Relaxed structures: Pm-3m ScPt(110) on P-3m1 Tm2O2S(0001)

4 cells of ScPt(110) on 5 of Tm2O2S(0001), with [001] along [1-100]; the film is strained by −0.2% and −2.2% in the plane and +1.5% along its normal. The learned potential PET-MAD placed the film on the substrate, for up to three pairs of terminations. DFT then relaxed up to 6 Å on each side of the interface, with the rest of the substrate held and the rest of the film rigid, and the same atoms of each slab alone.

The interface (30 O, 20 Pt, 15 S, 20 Sc and 30 Tm atoms), relaxed in r2SCAN+rVV10:
115
Lattice="0 6.418 0 -9.2636 -3.209 0 0 0 43.2" pbc="T T F"
O -5.559 -1.069 6.653
O -7.411 2.14 6.653
O -3.706 2.14 6.653
O -0.001 2.14 6.653
O -1.853 5.349 6.653
Tm -7.412 -2.139 7.274
Tm -5.56 1.07 7.274
Tm -1.854 1.07 7.274
Tm -3.707 4.279 7.274
Tm -0.002 4.279 7.274
S -7.412 0.001 9.173
S -3.707 0.001 9.173
S -0.001 0.001 9.173
S -5.559 3.21 9.173
S -1.854 3.21 9.173
Tm -5.56 -1.07 11.063
Tm -7.413 2.139 11.063
Tm -3.708 2.139 11.063
Tm -0.002 2.139 11.063
Tm -1.855 5.348 11.063
O -7.411 -2.139 11.682
O -5.558 1.07 11.682
O -1.853 1.07 11.682
O -3.705 4.279 11.682
O 0 4.279 11.682
O -5.558 -1.07 13.356
O -7.411 2.139 13.356
O -3.705 2.139 13.356
O 0 2.139 13.356
O -1.853 5.348 13.356
Tm -7.411 -2.139 13.921
Tm -5.558 1.07 13.921
Tm -1.853 1.07 13.921
Tm -3.705 4.279 13.921
Tm 0 4.279 13.921
S -7.411 0 15.756
S -3.705 0 15.756
S 0 0 15.756
S -5.558 3.209 15.756
S -1.853 3.209 15.756
Tm -5.558 -1.07 17.591
Tm -7.411 2.139 17.591
Tm -3.705 2.139 17.591
Tm 0 2.139 17.591
Tm -1.853 5.348 17.591
O -7.411 -2.139 18.156
O -5.558 1.07 18.156
O -1.853 1.07 18.156
O -3.705 4.279 18.156
O 0 4.279 18.156
O -9.244 -1.076 19.824
O -5.562 -1.063 19.84
O -7.43 2.133 19.824
O -3.705 2.141 19.802
O -1.849 5.355 19.84
Tm -7.398 -2.152 20.397
Tm -5.566 1.09 20.376
Tm -1.844 1.09 20.376
Tm -3.705 4.261 20.397
Tm -0.012 4.266 20.397
S -3.704 0.122 22.182
S -5.579 3.157 22.194
S -1.831 3.156 22.195
S -7.453 0.009 22.288
S -9.219 3.218 22.288
Tm -5.462 -1.048 23.855
Tm -1.948 5.37 23.857
Tm -9.122 -1.107 24.22
Tm -7.55 2.101 24.223
Tm -3.704 2.184 24.263
O -3.705 4.296 24.35
O -7.016 -2.258 24.723
O -5.688 1.04 24.732
O -1.717 1.038 24.732
O -0.391 4.162 24.722
Sc -6.222 4.054 26.748
Sc -1.179 4.051 26.749
Sc -5.877 0.857 26.798
Sc -1.522 0.855 26.797
Pt -3.699 -0.87 27.064
Pt -3.696 2.546 27.138
Pt -8.349 -0.767 27.154
Pt -8.31 2.438 27.156
Pt -6.044 -0.789 29.178
Sc -3.699 0.819 29.218
Pt -1.35 5.631 29.186
Sc -8.369 -2.364 29.289
Sc -8.293 0.843 29.29
Pt -5.984 2.471 29.274
Pt -1.416 2.468 29.27
Sc -3.7 4.082 29.284
Pt -8.336 -0.757 31.567
Pt -3.704 -0.757 31.567
Sc -6.02 0.848 31.567
Sc -1.388 0.848 31.567
Pt -8.336 2.452 31.567
Pt -3.704 2.452 31.567
Sc -6.02 4.057 31.567
Sc -1.388 4.057 31.567
Sc -8.34 -2.362 33.882
Pt -6.027 -0.756 33.937
Sc -8.34 0.847 33.882
Sc -3.708 0.847 33.882
Pt -6.027 2.453 33.937
Pt -1.395 2.453 33.937
Sc -3.708 4.056 33.882
Pt -1.395 5.662 33.937
Pt -8.347 -0.756 36.009
Pt -3.715 -0.756 36.009
Pt -8.347 2.453 36.009
Pt -3.715 2.453 36.009
Sc -6.026 0.85 36.266
Sc -1.394 0.85 36.266
Sc -6.026 4.059 36.266
Sc -1.394 4.059 36.266

The strained slab of Pm-3m ScPt(110) alone (20 Pt and 20 Sc atoms), relaxed in r2SCAN+rVV10:
40
Lattice="0 6.418 0 -9.2636 -3.209 0 0 0 23.04" pbc="T T F"
Sc -6.001 0.835 6.823
Sc -1.368 0.835 6.824
Sc -6.001 4.044 6.823
Sc -1.369 4.044 6.823
Pt -8.318 -0.77 7.076
Pt -3.687 -0.77 7.076
Pt -8.317 2.439 7.076
Pt -3.686 2.439 7.076
Pt -6.002 -0.77 9.144
Pt -6 2.44 9.145
Pt -1.369 2.44 9.148
Pt -1.37 5.648 9.142
Sc -8.317 -2.374 9.218
Sc -8.317 0.835 9.218
Sc -3.685 0.834 9.218
Sc -3.685 4.044 9.218
Pt -8.319 -0.77 11.522
Pt -3.687 -0.77 11.522
Sc -6.003 0.834 11.522
Sc -1.372 0.834 11.522
Pt -8.319 2.439 11.522
Pt -3.687 2.439 11.522
Sc -6.003 4.043 11.522
Sc -1.372 4.043 11.522
Sc -8.323 -2.375 13.837
Sc -8.323 0.834 13.837
Sc -3.692 0.834 13.837
Sc -3.692 4.043 13.837
Pt -6.01 -0.77 13.892
Pt -6.01 2.439 13.892
Pt -1.378 2.439 13.892
Pt -1.378 5.648 13.892
Pt -8.33 -0.77 15.963
Pt -3.699 -0.77 15.963
Pt -8.33 2.439 15.963
Pt -3.699 2.439 15.963
Sc -6.009 0.836 16.221
Sc -1.378 0.836 16.221
Sc -6.009 4.045 16.221
Sc -1.378 4.045 16.221
